Relaxed crystal structures

LiYGeO4 (Pnma), relaxed in HSE06:
{"group": "Pnma", "cell": {"a": 11.137, "b": 6.33, "c": 5.057}, "sites": [["Li", "4a", 0, 0, 0], ["Y", "4c", 0.2739, 0.25, 0.9891], ["Ge", "4c", 0.0845, 0.25, 0.429], ["O", "4c", 0.0936, 0.25, 0.7696], ["O", "4c", 0.4438, 0.25, 0.2196], ["O", "8d", 0.1636, 0.0382, 0.2761]]}

LiYSiO4 (Pnma), relaxed in HSE06:
{"group": "Pnma", "cell": {"a": 10.818, "b": 6.315, "c": 4.91}, "sites": [["Li", "4a", 0, 0, 0], ["Y", "4c", 0.2782, 0.25, 0.9691], ["Si", "4c", 0.0862, 0.25, 0.4072], ["O", "4c", 0.0962, 0.25, 0.7333], ["O", "4c", 0.4484, 0.25, 0.2207], ["O", "8d", 0.1598, 0.0482, 0.2658]]}

LiLuSiO4 (Pnma), relaxed in HSE06:
{"group": "Pnma", "cell": {"a": 10.739, "b": 6.215, "c": 4.89}, "sites": [["Li", "4a", 0, 0, 0], ["Lu", "4c", 0.277, 0.25, 0.9771], ["Si", "4c", 0.0876, 0.25, 0.4144], ["O", "4c", 0.0975, 0.25, 0.7418], ["O", "4c", 0.4489, 0.25, 0.2146], ["O", "8d", 0.1621, 0.0457, 0.2712]]}

LiYSiO4 (Pbcn), relaxed in HSE06:
{"group": "Pbcn", "cell": {"a": 4.848, "b": 11.428, "c": 5.198}, "sites": [["Li", "4c", 0, 0.227, 0.25], ["Y", "4c", 0, 0.8901, 0.25], ["Si", "4c", 0, 0.6134, 0.25], ["O", "8d", 0.1662, 0.3004, 0.5475], ["O", "8d", 0.2521, 0.0466, 0.4041]]}

LiAcSiO4 (Pbcn), relaxed in HSE06:
{"group": "Pbcn", "cell": {"a": 5.019, "b": 12.627, "c": 5.498}, "sites": [["Li", "4c", 0, 0.2293, 0.25], ["Ac", "4c", 0, 0.8913, 0.25], ["Si", "4c", 0, 0.6219, 0.25], ["O", "8d", 0.1528, 0.3005, 0.5508], ["O", "8d", 0.262, 0.0558, 0.3815]]}

LiYSiO4 (P21/c), relaxed in r2SCAN:
{"group": "P2_1/n", "cell": {"a": 5.182, "b": 6.908, "c": 8.721, "beta": 94.17}, "sites": [["Li", "4e", 0.2639, 0.271, 0.5807], ["Y", "4e", 0.2759, 1.0037, 0.2922], ["Si", "4e", 0.234, 0.765, 0.5796], ["O", "4e", 0.2756, -0.0026, 0.5591], ["O", "4e", 0.0338, 0.7457, 0.7148], ["O", "4e", 0.5215, 0.6761, 0.6199], ["O", "4e", 0.1136, 0.686, 0.4135]]}

LiYSiO4 (P21/c), relaxed in r2SCAN:
{"group": "P2_1/n", "cell": {"a": 5.817, "b": 6.551, "c": 8.77, "beta": 91.32}, "sites": [["Li", "4e", 0.2593, 1.1116, 0.2863], ["Y", "4e", 0.2647, 0.3478, 0.5745], ["Si", "4e", 0.2267, 0.7982, 0.5579], ["O", "4e", 0.2545, 0.0284, 0.5031], ["O", "4e", 0.0615, 0.7726, 0.7059], ["O", "4e", 0.4669, 0.6752, 0.6073], ["O", "4e", 0.1251, 0.6459, 0.4224]]}

LiLuSiO4 (Pbcn), relaxed in HSE06:
{"group": "Pbcn", "cell": {"a": 4.82, "b": 11.292, "c": 5.142}, "sites": [["Li", "4c", 0, 0.2271, 0.25], ["Lu", "4c", 0, 0.8903, 0.25], ["Si", "4c", 0, 0.6123, 0.25], ["O", "8d", 0.1683, 0.3008, 0.5461], ["O", "8d", 0.2502, 0.0455, 0.4076]]}

LiLaSiO4 (Pbcn), relaxed in HSE06:
{"group": "Pbcn", "cell": {"a": 4.957, "b": 12.186, "c": 5.394}, "sites": [["Li", "4c", 0, 0.2291, 0.25], ["La", "4c", 0, 0.8909, 0.25], ["Si", "4c", 0, 0.6188, 0.25], ["O", "8d", 0.1588, 0.3008, 0.5505], ["O", "8d", 0.2595, 0.052, 0.3905]]}
